Relaxed point defects in Ag2CdSnSe2S2 (C2)

Each is one defect in a periodic cell, named by the atoms that it adds and removes. Nearby atoms may have rearranged, and its site needn't be the most stable one. Unless it was free, the lattice is the bulk crystal's, which may come from another functional.

Ag in place of one Sn atom (Ag13Cd6S12Se12Sn5, charge -2, atomic moments summing to 0.8 μB), relaxed in r2SCAN+rVV10:
48
Lattice="4.1672 -8.7172 5.3122 4.1672 8.7172 5.3122 -5.0877 0 10.513" pbc="T T T"
S 0.795 1.428 1.946
Ag 1.619 2.803 3.785
Ag 1.449 -2.974 3.857
Se -0.42 -1.302 4.523
Cd 4.024 0.069 5.277
Cd 4.065 5.986 5.338
Se 2.096 -4.336 6.021
Se 1.97 1.535 6.082
Ag -0.023 -0.225 6.795
S 4.743 -1.476 7.211
S -1.912 1.432 7.227
S 4.801 4.356 7.236
Ag 2.891 -8.39 7.945
Sn 2.894 -2.863 7.94
Sn 2.901 3.02 7.941
S 1.004 4.363 8.643
S 1.044 -1.477 8.675
Ag -0.953 -2.983 9.032
Ag 5.802 -0.225 9.1
Ag -0.945 2.832 9.057
Se 3.689 -4.346 9.847
Se -2.982 -1.399 9.78
Se 3.824 1.543 9.81
Cd 1.552 -5.851 10.488
Cd 1.732 5.992 10.543
Cd 1.773 0.066 10.605
Se -0.477 -4.288 11.286
Se -0.367 1.495 11.264
Se 6.221 -1.314 11.364
Ag 4.341 -2.99 12.01
Ag -2.428 -0.081 12.008
Ag 4.19 2.813 12.111
S 2.294 -1.537 12.541
S 2.236 4.355 12.503
Sn 0.352 -8.629 13.201
Sn 0.354 -2.83 13.196
Sn 0.354 3.005 13.195
S -1.583 -1.531 13.852
S 4.988 1.423 13.947
S -1.527 4.356 13.887
Ag 3.131 -0.097 14.392
Se 1.181 -4.29 15.107
Se 1.076 1.496 15.126
Cd -0.852 -5.849 15.911
Se 3.69 -1.404 16.623
Ag 1.66 2.819 17.339
Ag 1.645 -2.987 17.361
S 2.612 1.425 19.178

Cd in place of one S atom (Ag12Cd7S11Se12Sn6, charge +2), loosely relaxed in r2SCAN+rVV10:
48
Lattice="4.1672 -8.7172 5.3122 4.1672 8.7172 5.3122 -5.0877 0 10.513" pbc="T T T"
Sn -1.141 0.031 2.597
Ag 1.683 -3.294 3.825
Se -0.3 -1.543 4.45
Ag 1.817 3.336 4.353
Cd 4.076 0.154 5.261
Cd 4.169 5.858 5.354
Se 1.953 1.479 6.104
Se 2.053 -4.456 6.229
Ag -0.096 -0.243 6.664
S 4.758 -1.423 7.201
S -1.933 1.38 7.194
S 4.825 4.237 7.216
Cd 3.78 -6.057 7.736
Sn 2.831 -2.629 7.933
Sn 2.918 2.957 7.98
S 0.918 -1.389 8.644
S 1.061 4.326 8.692
Ag -0.956 2.906 8.837
Ag -1.125 -2.81 9.102
Ag 5.632 -0.286 9.224
Se 3.569 -4.288 9.813
Se 3.815 1.538 9.884
Se -3.079 -1.248 9.951
Cd 1.411 -5.881 10.589
Cd 1.638 0.199 10.552
Cd 1.734 5.88 10.63
Se -0.446 1.72 11.195
Se -0.525 -4.241 11.257
Se 6.218 -1.491 11.419
Ag -1.849 -0.231 11.984
Ag 4.217 -3.093 12.181
Ag 4.043 2.56 12.286
S 2.309 -1.486 12.391
S 2.334 4.352 12.604
Sn 0.418 -2.772 13.12
Sn 0.334 -8.657 13.209
Sn 0.396 3.038 13.216
S -1.475 4.501 13.751
S -1.564 -1.605 13.954
S 5.12 1.189 14.028
Ag 3.063 -0.231 14.378
Cd -1.207 -5.294 14.962
Se 1.175 -4.305 15.033
Se 1.142 1.49 15.093
Se 3.755 -1.446 16.616
Ag 1.599 -2.91 17.207
Ag 1.759 2.757 17.335
S 2.491 1.258 19.183

Cd in place of one S atom (Ag12Cd7S11Se12Sn6, charge -2), relaxed in r2SCAN+rVV10:
48
Lattice="4.1672 -8.7172 5.3122 4.1672 8.7172 5.3122 -5.0877 0 10.513" pbc="T T T"
Cd 0.742 2.092 2.713
Ag 1.702 -2.807 3.755
Se -0.692 -1.727 4.529
Cd 3.918 -0.01 5.008
Se 1.61 1.223 5.035
Ag 2.104 3.78 5.037
Cd 4.315 5.952 5.582
Se 2.109 -4.327 5.915
Ag -0.102 -0.199 6.565
S 4.64 -1.317 7.164
S -1.938 1.394 7.311
S 4.742 4.325 7.43
Sn 2.818 -2.785 7.786
Sn 2.929 2.532 7.82
Sn 2.82 -8.654 8.019
S 1.036 -1.316 8.543
S 0.939 4.011 8.568
Ag -1.028 -2.687 9.104
Ag 5.576 -0.068 9.185
Ag -1.111 2.746 9.288
Se 3.596 -4.502 9.568
Se -2.979 -1.116 9.99
Se 3.894 1.714 10.165
Cd 1.425 5.527 10.505
Cd 1.514 -5.97 10.562
Cd 1.99 0.022 10.58
Se -0.483 -4.348 11.132
Ag -2.749 1.247 11.234
Se 6.199 -1.515 11.318
Se -0.169 1.463 11.425
Ag 4.408 -3.405 11.894
S 2.411 -1.744 12.37
Ag 4.366 2.944 12.479
S 2.282 4.391 12.686
Sn 0.334 -2.843 13.022
Sn 0.406 3.029 13.349
S -1.529 -1.388 13.399
S -1.363 4.616 13.862
S 4.862 1.149 14.122
Ag 2.767 -0.276 14.348
Se 1.109 -4.166 15.043
Se 1.019 1.496 15.283
Cd -0.769 -5.899 15.925
Se 3.647 -1.477 16.606
Ag 1.487 -2.896 17.341
Ag 1.637 2.935 17.471
Sn 4.46 0.022 18.495
S 2.584 1.385 19.196

Cd in place of one S atom (Ag12Cd7S11Se12Sn6, charge -4), loosely relaxed in r2SCAN+rVV10:
48
Lattice="4.1672 -8.7172 5.3122 4.1672 8.7172 5.3122 -5.0877 0 10.513" pbc="T T T"
Ag 1.675 -2.806 4.106
Se -0.764 -1.544 4.481
Ag 2.352 3.095 4.514
Cd 4.186 5.875 5.464
Se 2.505 -4.29 6.066
Se 2.254 1.322 6.298
Ag -0.223 0.084 6.411
S 4.819 -1.428 7.024
S -2.206 1.408 7.226
S 4.876 4.369 7.425
Cd 4.462 -6.086 7.849
Sn 2.817 -8.551 7.875
Sn 3.06 2.914 8.091
Sn 2.955 -2.698 8.289
S 0.798 -1.187 8.337
S 1.028 4.123 8.635
Ag 5.629 -0.198 9.013
Ag -1.016 -2.694 9.148
Ag -0.791 2.368 9.075
Se -3.111 -1.152 9.987
Se 3.829 1.542 10.074
Se 3.764 -5.266 10.186
Cd 1.71 -0.073 10.408
Cd 1.221 -5.926 10.456
Cd 1.407 5.744 10.609
Se -0.475 -4.127 11.266
Se 6.153 -1.515 11.26
Se -0.342 1.35 11.433
Ag -3.188 0.892 11.816
Ag 4.299 -3.307 11.942
S 2.378 -1.718 12.206
Ag 4.591 3.109 12.205
S 2.369 4.402 12.613
Sn 0.519 2.958 13.199
Sn 0.23 -2.513 13.346
S -2.482 -0.781 13.554
S -1.305 4.529 13.739
S 4.781 1.215 13.894
Ag 2.865 -0.395 14.237
Se 1.646 -4.304 14.754
Se 1.11 1.482 15.173
Cd -1.023 -0.18 15.444
Cd -0.295 -5.826 15.654
Se 3.482 -1.504 16.618
Ag 1.355 -3.244 17.104
Ag 1.813 2.938 17.318
Sn 4.32 -0.014 18.508
S 2.524 1.443 19.226

Cd in place of one S atom (Ag12Cd7S11Se12Sn6, charge -1, atomic moments summing to 0.7 μB), relaxed in r2SCAN+rVV10:
48
Lattice="4.1672 -8.7172 5.3122 4.1672 8.7172 5.3122 -5.0877 0 10.513" pbc="T T T"
Sn -1.271 0.079 2.812
Cd 0.779 2.086 2.878
Ag 1.741 -2.928 3.771
Se -0.591 -1.76 4.562
Ag 2.066 3.88 4.824
Cd 3.964 -0.029 5.085
Se 1.733 1.354 5.462
Cd 4.311 6.053 5.509
Se 2.125 -4.441 5.927
Ag -0.169 -0.271 6.638
S 4.651 -1.385 7.212
S -1.946 1.406 7.242
S 4.775 4.359 7.323
Sn 2.814 -2.849 7.779
Sn 2.836 2.821 7.781
S 0.998 -1.447 8.551
S 0.873 4.152 8.575
Ag -1.069 -2.811 9.085
Ag 5.688 -0.135 9.176
Ag -1.092 2.696 9.224
Se 3.561 -4.496 9.634
Se 3.803 1.594 9.901
Se -2.932 -1.112 9.951
Cd 1.41 -5.945 10.547
Cd 1.852 -0.006 10.521
Cd 1.471 5.622 10.562
Se -0.523 -4.306 11.208
Se 6.238 -1.417 11.403
Ag -2.813 1.131 11.362
Se -0.239 1.451 11.4
Ag 4.371 -3.271 11.882
Ag 4.261 2.778 12.226
S 2.361 -1.688 12.364
S 2.295 4.323 12.634
Sn 0.329 -2.811 13.092
Sn 0.4 3.001 13.32
S -1.571 -1.38 13.492
S -1.302 4.688 13.817
S 4.894 1.2 14.024
Ag 2.867 -0.276 14.323
Se 1.146 -4.222 15.035
Se 1.059 1.471 15.247
Cd -0.722 -5.914 15.995
Se 3.666 -1.425 16.598
Ag 1.523 -2.881 17.269
Ag 1.644 2.861 17.456
Sn 4.46 0.063 18.494
S 2.591 1.407 19.24

Cd in place of one Se atom (Ag12Cd7S12Se11Sn6, charge +2), loosely relaxed in r2SCAN+rVV10:
48
Lattice="4.1672 -8.7172 5.3122 4.1672 8.7172 5.3122 -5.0877 0 10.513" pbc="T T T"
S 0.509 1.542 1.964
Ag 1.619 -2.943 3.678
Ag 1.837 2.496 3.771
Se -0.434 -1.411 4.517
Cd 4.108 -5.659 5.244
Se 2.091 -4.15 6.015
Se 1.95 1.483 6.104
Ag -0.013 -0.3 6.855
S 4.792 -1.345 7.087
S -1.927 1.297 7.251
S 4.87 4.223 7.274
Sn 2.879 -8.653 7.973
Sn 3.032 -2.792 7.957
Sn -3.863 -0.002 7.988
Sn 2.932 2.961 7.96
S 1.001 4.27 8.646
S 1.119 -1.481 8.685
Ag -0.97 -2.787 8.92
Ag 5.627 -0.018 8.973
Ag -1.061 2.854 8.973
Cd 4.882 -3.746 9.873
Se -2.937 -1.338 9.933
Se 3.741 1.571 9.919
Cd 1.634 0.136 10.588
Cd 1.595 5.898 10.567
Cd 1.041 -6.216 10.749
Se -0.518 -4.202 11.181
Se 6.364 -1.349 11.181
Se -0.478 1.591 11.238
Ag -2.54 0.18 12.107
Ag 4.266 3.023 12.06
S 2.285 -1.575 12.395
Ag 4.485 -2.656 12.466
S 2.243 4.407 12.533
Sn 0.365 -2.856 13.179
Sn 0.38 3.014 13.156
S -1.528 -1.449 13.742
S 5.096 1.413 13.804
S -1.6 4.35 13.891
Ag 3.198 -0.221 14.268
Se 1.205 1.492 15.015
Se 1.182 -4.261 15.131
Cd -0.994 0.161 15.668
Cd -0.759 5.789 15.884
Se 3.668 -1.373 16.609
Ag 1.783 2.724 17.258
Ag 1.615 -2.93 17.41
S 2.609 1.416 19.207

Cd in place of one Se atom (Ag12Cd7S12Se11Sn6, charge -2), loosely relaxed in r2SCAN+rVV10:
48
Lattice="4.1672 -8.7172 5.3122 4.1672 8.7172 5.3122 -5.0877 0 10.513" pbc="T T T"
S 0.533 1.74 2.038
Ag 1.337 -2.813 3.593
Ag 2.1 2.526 3.708
Se -0.411 -1.062 4.433
Cd 4.023 0.251 5.135
Cd 4.106 -5.685 5.252
Cd 4.052 5.765 5.265
Se 2.021 -4.16 5.772
Se 1.913 1.593 6.115
Ag -0.075 -0.247 6.906
S 4.752 -1.258 6.989
S 4.86 4.233 7.177
S -1.941 1.38 7.4
Sn 3.14 -2.97 7.793
Sn 2.959 2.988 8.004
S 1.16 -1.605 8.569
S 1.153 4.375 8.808
Ag -0.99 -2.833 9.127
Ag 5.788 -0.413 9.147
Ag -0.952 2.944 9.13
Se 3.87 1.493 9.874
Cd 4.366 -4.266 9.991
Se -3.106 -1.393 9.959
Cd 1.811 -0.076 10.474
Cd 1.886 6.073 10.602
Cd 2.021 -5.492 10.826
Se 5.787 -2.241 10.965
Se -0.294 1.441 11.213
Se -0.403 -4.256 11.303
Ag -2.616 0.278 12.034
Ag 4.412 2.829 12.15
Ag 3.495 -3.674 12.468
S 2.422 4.423 12.513
S 2.302 -1.436 12.64
Sn 6.753 0.195 12.953
Sn 0.53 3.032 13.039
Sn 0.276 -2.691 13.185
Sn 0.329 -8.681 13.274
S -1.425 4.35 13.629
S -1.666 -1.358 13.743
S 5.208 1.761 14.227
Ag 3.304 0.146 14.384
Se 1.13 -4.193 15.084
Se 1.143 1.61 15.06
Se 3.799 -1.361 16.567
Ag 1.642 -2.773 17.315
Ag 1.848 2.785 17.365
S 2.54 1.306 19.248

Cd in place of one Se atom (Ag12Cd7S12Se11Sn6, charge +1, atomic moments summing to 0.6 μB), loosely relaxed in r2SCAN+rVV10:
48
Lattice="4.1672 -8.7172 5.3122 4.1672 8.7172 5.3122 -5.0877 0 10.513" pbc="T T T"
S 0.563 1.64 1.977
Ag 1.606 -2.954 3.625
Ag 1.89 2.52 3.825
Se -0.413 -1.392 4.464
Cd 4.1 -5.635 5.236
Se 2.065 -4.137 5.942
Se 1.978 1.448 6.124
Ag -0.08 -0.272 6.78
S 4.748 -1.41 7.121
S 4.859 4.229 7.217
S -1.956 1.335 7.265
Sn 2.909 -8.574 7.933
Sn 2.943 2.958 7.946
Sn 2.99 -2.913 8.021
S 1.085 -1.456 8.591
S 1.027 4.248 8.7
Ag -0.992 -2.759 8.904
Ag 5.668 -0.119 8.999
Ag -1.047 2.842 9.023
Se -2.987 -1.339 9.934
Se 3.78 1.55 9.884
Cd 4.911 -3.751 9.967
Cd 1.651 0.117 10.486
Cd 1.647 5.922 10.573
Cd 1.022 -6.16 10.77
Se -0.539 -4.145 11.181
Se -0.442 1.545 11.246
Se 6.287 -1.38 11.266
Ag 4.313 2.98 12.041
Ag -2.555 0.172 12.109
S 2.261 -1.525 12.388
S 2.302 4.391 12.512
Ag 4.375 -2.714 12.556
Sn 0.433 3.002 13.135
Sn 0.354 -2.811 13.183
S -1.54 -1.422 13.766
S 5.092 1.447 13.848
S -1.526 4.325 13.846
Ag 3.229 -0.228 14.282
Se 1.226 1.48 15.016
Se 1.186 -4.241 15.106
Cd -0.957 0.134 15.726
Cd -0.855 5.812 15.855
Se 3.678 -1.401 16.616
Ag 1.798 2.746 17.248
Ag 1.59 -2.948 17.425
Sn 4.456 0.005 18.606
S 2.587 1.415 19.203

Cd in place of one Se atom (Ag12Cd7S12Se11Sn6, charge -1, atomic moments summing to 0.6 μB), relaxed in r2SCAN+rVV10:
48
Lattice="4.1672 -8.7172 5.3122 4.1672 8.7172 5.3122 -5.0877 0 10.513" pbc="T T T"
S 0.51 1.692 1.981
Ag 1.374 -2.82 3.543
Ag 2.005 2.53 3.691
Se -0.427 -1.149 4.422
Cd 4.087 -5.663 5.23
Cd 4.083 0.184 5.206
Cd 4.057 5.774 5.265
Se 2.015 -4.124 5.767
Se 1.963 1.57 6.095
Ag -0.065 -0.182 6.829
S 4.754 -1.323 7.09
S 4.883 4.222 7.153
S -1.942 1.4 7.363
Sn 3.036 -2.954 7.836
Sn 2.998 2.961 7.989
S 1.095 -1.543 8.542
S 1.174 4.314 8.813
Ag -1.022 -2.826 9.084
Ag -0.942 2.937 9.088
Ag 5.797 -0.41 9.236
Se -3.109 -1.378 9.935
Se 3.869 1.479 9.88
Cd 4.41 -4.167 10.009
Cd 1.766 -0.029 10.465
Cd 1.842 6.016 10.632
Cd 1.986 -5.509 10.812
Se 5.827 -2.137 11.171
Se -0.337 1.465 11.217
Se -0.372 -4.224 11.268
Ag -2.612 0.251 12.04
Ag 4.43 2.856 12.119
Ag 3.563 -3.609 12.525
S 2.392 4.379 12.531
S 2.304 -1.443 12.593
Sn 6.807 0.155 13.01
Sn 0.485 3.011 13.078
Sn 0.285 -2.687 13.189
Sn 0.315 -8.663 13.259
S -1.481 4.342 13.659
S -1.644 -1.353 13.764
S 5.247 1.746 14.171
Ag 3.322 0.135 14.345
Se 1.137 -4.208 15.069
Se 1.164 1.577 15.069
Se 3.791 -1.346 16.549
Ag 1.659 -2.784 17.28
Ag 1.894 2.797 17.342
S 2.523 1.314 19.238

Cd in place of one Ag atom (Ag11Cd7S12Se12Sn6, charge +1), relaxed in r2SCAN+rVV10:
48
Lattice="4.1672 -8.7172 5.3122 4.1672 8.7172 5.3122 -5.0877 0 10.513" pbc="T T T"
S 0.65 1.427 1.962
Ag 1.567 -3.03 3.801
Ag 1.601 2.825 3.821
Se -0.421 -1.392 4.542
Cd 4.156 0.106 5.343
Cd 4.117 5.86 5.345
Se 2.058 -4.316 6.038
Se 2.037 1.514 6.051
Ag 0.034 -0.12 6.8
S 4.786 -1.485 7.241
S -1.91 1.423 7.199
S 4.799 4.315 7.26
Sn 2.892 -2.825 7.931
Sn 2.885 -8.658 7.954
Sn 2.886 2.994 7.951
S 0.979 -1.506 8.627
S 0.998 4.349 8.632
Ag -0.941 -3.073 9.048
Ag -0.977 2.853 8.989
Ag 5.734 -0.112 9.083
Se 3.741 -4.287 9.839
Se -2.99 -1.431 9.775
Se 3.738 1.519 9.844
Cd 1.665 0.039 10.54
Cd 1.639 -5.724 10.566
Cd 1.624 5.896 10.578
Se -0.497 -4.322 11.307
Se 6.207 -1.379 11.345
Se -0.432 1.571 11.251
Cd -2.424 -0.033 11.941
Ag 4.189 -3.017 12.095
Ag 4.195 2.789 12.095
S 2.255 -1.459 12.527
S 2.243 4.316 12.512
Sn 0.342 -8.596 13.185
Sn 0.368 -2.821 13.166
Sn 0.361 3 13.25
S -1.572 -1.464 13.86
S 5.186 1.436 13.933
S -1.548 4.341 13.874
Ag 3.258 -0.114 14.372
Se 1.185 -4.265 15.096
Se 1.203 1.482 15.103
Cd -0.914 -5.71 15.809
Se 3.684 -1.393 16.632
Ag 1.651 -3.007 17.349
Ag 1.646 2.767 17.357
S 2.61 1.42 19.22

Cd in place of one Sn atom (Ag12Cd7S12Se12Sn5, charge -2), loosely relaxed in r2SCAN+rVV10:
48
Lattice="4.1672 -8.7172 5.3122 4.1672 8.7172 5.3122 -5.0877 0 10.513" pbc="T T T"
S 0.753 1.481 1.944
Ag 1.519 -2.991 3.801
Ag 1.617 2.836 3.791
Se -0.411 -1.41 4.593
Cd 4.063 0.081 5.302
Cd 4.121 5.952 5.324
Se 2.11 -4.318 6.014
Se 1.995 1.543 6.069
Ag -0.016 -0.151 6.8
S 4.757 -1.468 7.233
S -1.931 1.455 7.213
S 4.809 4.331 7.228
Cd 2.896 -8.57 7.94
Sn 2.899 -2.858 7.939
Sn 2.898 3.026 7.939
S 1.037 -1.475 8.654
S 0.989 4.334 8.652
Ag -0.938 -3.004 9.018
Ag 5.78 -0.144 9.106
Ag -0.96 2.799 9.072
Se -2.96 -1.394 9.764
Se 3.793 1.56 9.824
Se 3.687 -4.326 9.858
Cd 1.546 -5.789 10.496
Cd 1.73 0.082 10.577
Cd 1.682 5.951 10.555
Se -0.499 -4.263 11.3
Se 6.212 -1.42 11.295
Se -0.414 1.476 11.285
Ag -2.509 -0.107 12.021
Ag 4.271 -3.003 12.071
Ag 4.203 2.844 12.108
S 2.277 -1.495 12.525
S 2.221 4.346 12.508
Sn 0.351 -8.622 13.196
Sn 0.354 -2.798 13.193
Sn 0.356 2.983 13.196
S -1.568 -1.493 13.864
S 5.032 1.465 13.948
S -1.508 4.35 13.882
Ag 3.198 -0.119 14.38
Se 1.204 -4.26 15.09
Se 1.119 1.48 15.111
Cd -0.841 -5.79 15.894
Se 3.671 -1.405 16.635
Ag 1.668 2.793 17.329
Ag 1.63 -3.006 17.374
S 2.629 1.445 19.189

Cd in place of one Sn atom (Ag12Cd7S12Se12Sn5, charge -1, atomic moments summing to 0.8 μB), relaxed in r2SCAN+rVV10:
48
Lattice="4.1672 -8.7172 5.3122 4.1672 8.7172 5.3122 -5.0877 0 10.513" pbc="T T T"
S 0.745 1.469 1.939
Ag 1.521 -2.975 3.82
Ag 1.599 2.847 3.771
Se -0.412 -1.407 4.602
Cd 4.072 0.072 5.304
Cd 4.12 5.925 5.327
Se 2.105 -4.325 6.013
Se 2.001 1.546 6.048
Ag -0.004 -0.14 6.803
S 4.76 -1.481 7.235
S -1.928 1.435 7.222
S 4.804 4.341 7.259
Cd 2.898 -8.588 7.935
Sn 2.895 -2.856 7.944
Sn 2.897 3 7.939
S 0.997 4.351 8.624
S 1.028 -1.482 8.654
Ag -0.958 -2.988 9.026
Ag -0.945 2.826 9.048
Ag 5.775 -0.128 9.091
Se -2.974 -1.396 9.794
Se 3.784 1.557 9.844
Se 3.683 -4.335 9.857
Cd 1.545 -5.799 10.518
Cd 1.719 0.07 10.582
Cd 1.679 5.932 10.561
Se -0.499 -4.272 11.295
Se 6.21 -1.417 11.278
Se -0.419 1.492 11.267
Ag -2.482 -0.077 12.03
Ag 4.273 -2.99 12.05
Ag 4.212 2.857 12.124
S 2.281 -1.499 12.535
S 2.223 4.342 12.515
Sn 0.353 -8.647 13.202
Sn 0.356 -2.815 13.193
Sn 0.351 2.981 13.199
S -1.567 -1.498 13.859
S 5.051 1.462 13.944
S -1.518 4.348 13.876
Ag 3.189 -0.083 14.37
Se 1.204 -4.27 15.097
Se 1.12 1.49 15.124
Cd -0.84 -5.796 15.88
Se 3.681 -1.395 16.606
Ag 1.659 2.812 17.35
Ag 1.654 -2.989 17.365
S 2.627 1.429 19.185

Sn in place of one Se atom (Ag12Cd6S12Se11Sn7, charge -2), loosely relaxed in r2SCAN+rVV10:
48
Lattice="4.1672 -8.7172 5.3122 4.1672 8.7172 5.3122 -5.0877 0 10.513" pbc="T T T"
S 0.593 1.513 1.962
Ag 1.399 -2.878 3.646
Ag 2.087 2.396 3.738
Se -0.449 -1.17 4.404
Cd 3.899 5.727 5.256
Cd 4.128 -5.703 5.363
Se 2.062 -4.14 5.884
Se 1.986 1.461 6.196
Ag -0.201 -0.154 6.776
S 4.728 -1.316 7.056
S 4.787 4.252 7.191
S -2.036 1.427 7.391
Sn 2.949 -2.81 7.937
Sn 2.932 2.946 8.038
S 0.97 -1.432 8.574
S 1.113 4.371 8.758
S 1.134 -6.979 8.896
Ag -1.013 -2.891 9.128
Ag -0.935 2.937 9.09
Ag 5.747 -0.338 9.151
Sn 4.449 -4.37 9.787
Se -3.205 -1.492 9.89
Se 3.839 1.501 9.944
Cd 1.759 -0.051 10.543
Cd 1.791 6.049 10.604
Cd 1.928 -5.441 10.806
Se 5.612 -2.198 10.959
Se -0.324 1.467 11.229
Se -0.472 -4.241 11.344
Ag -2.541 0.069 11.957
Ag 4.431 2.834 12.182
Ag 3.523 -3.689 12.288
S 2.43 4.41 12.487
S 2.291 -1.457 12.66
Sn 6.785 0.121 12.918
Sn 0.555 3.014 13.065
Sn 0.281 -2.718 13.23
S -1.415 4.266 13.64
S -1.642 -1.382 13.811
Ag 3.39 0.133 14.357
Se 1.132 -4.235 15.103
Se 1.223 1.594 15.075
Cd -0.97 0.236 15.678
Se 3.717 -1.365 16.579
Ag 1.601 -2.853 17.35
Ag 1.765 2.79 17.411
Sn 4.427 0.041 18.592
S 2.504 1.344 19.292

Sn in place of one Se atom (Ag12Cd6S12Se11Sn7, charge -1, atomic moments summing to 0.7 μB), loosely relaxed in r2SCAN+rVV10:
48
Lattice="4.1672 -8.7172 5.3122 4.1672 8.7172 5.3122 -5.0877 0 10.513" pbc="T T T"
S 0.511 1.574 1.991
Ag 1.408 -2.894 3.649
Ag 1.957 2.52 3.723
Se -0.424 -1.191 4.448
Cd 4 5.722 5.243
Cd 4.112 -5.711 5.294
Se 2.034 -4.185 5.878
Se 1.975 1.496 6.142
Ag -0.149 -0.158 6.825
S 4.754 -1.312 7.039
S 4.823 4.243 7.19
S -1.994 1.416 7.395
Sn 3 -2.831 7.843
Sn 2.954 2.943 8.009
S 1.035 -1.509 8.559
S 1.129 4.346 8.764
Ag -1.03 -2.865 9.117
Ag -0.937 2.932 9.116
Ag 5.748 -0.353 9.151
Sn 4.37 -4.243 9.908
Se -3.155 -1.425 9.924
Se 3.844 1.492 9.918
Cd 1.757 -0.047 10.504
Cd 1.795 6.024 10.616
Cd 1.924 -5.512 10.812
Se 5.719 -2.166 11.007
Se -0.342 1.441 11.228
Se -0.424 -4.25 11.302
Ag -2.601 0.169 12.021
Ag 4.381 2.805 12.186
Ag 3.496 -3.673 12.422
S 2.406 4.394 12.507
S 2.278 -1.463 12.627
Sn 6.789 0.062 12.991
Sn 0.524 2.997 13.06
Sn 0.262 -2.714 13.211
S -1.439 4.282 13.644
S -1.662 -1.381 13.79
S 5.282 1.686 14.187
Ag 3.333 0.116 14.345
Se 1.124 -4.232 15.087
Se 1.198 1.593 15.075
Cd -0.987 0.228 15.662
Se 3.738 -1.365 16.568
Ag 1.625 -2.851 17.324
Ag 1.812 2.802 17.39
Sn 4.447 0.038 18.579
S 2.511 1.325 19.263

Sn in place of one Ag atom (Ag11Cd6S12Se12Sn7, charge +3), loosely relaxed in r2SCAN+rVV10:
48
Lattice="4.1672 -8.7172 5.3122 4.1672 8.7172 5.3122 -5.0877 0 10.513" pbc="T T T"
S 0.772 1.381 1.968
Ag 1.571 -3.042 3.831
Ag 1.597 2.89 3.809
Se -0.4 -1.42 4.571
Cd 4.106 0.19 5.387
Cd 4.077 5.788 5.447
Se 2.078 -4.36 6.02
Se 1.986 1.565 6.046
Ag 0.048 -0.108 6.798
S 4.741 -1.475 7.188
S -1.884 1.43 7.206
S 4.822 4.256 7.301
Sn 2.88 -2.843 7.906
Sn 2.854 2.998 7.967
Sn 2.883 8.676 7.964
S 0.932 -1.563 8.587
S 0.969 4.363 8.646
Ag -1.056 2.952 8.949
Ag 5.627 -0.095 9.045
Ag -0.895 -3.194 9.095
Se 3.752 -4.263 9.834
Se -2.955 -1.446 9.808
Se 3.694 1.542 9.881
Cd 1.71 -0.052 10.454
Cd 1.674 -5.717 10.563
Cd 1.621 5.896 10.58
Se -0.439 1.613 11.211
Se 6.209 -1.372 11.297
Se -0.529 -4.422 11.351
Sn -2.369 0.005 11.863
Ag 4.193 -2.993 12.096
Ag 4.179 2.817 12.126
S 2.254 -1.421 12.526
S 2.216 4.316 12.527
Sn 0.336 -8.536 13.143
Sn 0.401 -2.841 13.091
Sn 0.37 3.03 13.368
S -1.641 -1.403 13.756
S 5.269 1.456 13.899
S -1.54 4.39 13.89
Ag 3.374 -0.111 14.352
Se 1.172 -4.151 15.122
Se 1.226 1.401 15.094
Cd -0.881 -5.667 15.747
Se 3.694 -1.38 16.645
Ag 1.652 -2.936 17.404
Ag 1.598 2.625 17.387
S 2.596 1.366 19.294

Sn in place of one Ag atom (Ag11Cd6S12Se12Sn7, charge +1), loosely relaxed in r2SCAN+rVV10:
48
Lattice="4.1672 -8.7172 5.3122 4.1672 8.7172 5.3122 -5.0877 0 10.513" pbc="T T T"
Ag 1.602 -2.812 3.649
Ag 1.565 2.741 3.798
Se -0.437 -1.286 4.458
Se 1.954 -4.132 5.952
Se 2.102 1.476 6.029
Ag 0.047 -0.123 6.781
S -1.913 1.414 7.124
S 4.509 -6.996 7.185
S 4.813 4.359 7.249
S 4.851 -1.521 7.32
Sn 2.896 -2.813 7.924
Sn 2.922 2.99 7.928
S 0.992 -1.478 8.629
S 1.012 4.282 8.661
Ag -0.843 2.634 8.997
Ag -0.928 -3.038 9.08
Ag 5.686 -0.071 9.154
Se 3.717 -4.307 9.819
Se -2.956 -1.326 9.785
Se 3.71 1.55 9.88
Cd 1.6 -5.727 10.503
Cd 1.666 5.915 10.543
Cd 1.662 0.014 10.583
Se -0.474 -4.307 11.333
Se 6.23 -1.395 11.344
Se -0.519 1.435 11.344
Ag 4.297 -3.119 12.078
Ag 4.214 2.918 12.087
Sn -2.685 -0.081 12.285
S 2.379 -1.527 12.495
S 2.202 4.365 12.528
Sn 0.336 -8.584 13.138
Sn 0.576 -2.948 13.213
Sn 6.932 0.172 13.216
Sn 0.338 3.002 13.243
S 5.018 1.446 13.919
S -1.58 4.31 13.9
S -1.26 -1.637 14.059
Ag 3.194 -0.21 14.423
Se 1.305 -4.477 15.108
Se 1.241 1.518 15.094
Cd -1.062 -5.535 15.625
Cd -0.918 5.896 15.809
Cd -0.812 0.085 15.941
Se 3.677 -1.462 16.649
Ag 1.625 -3.106 17.301
Ag 1.637 2.795 17.351
S 2.582 1.402 19.176
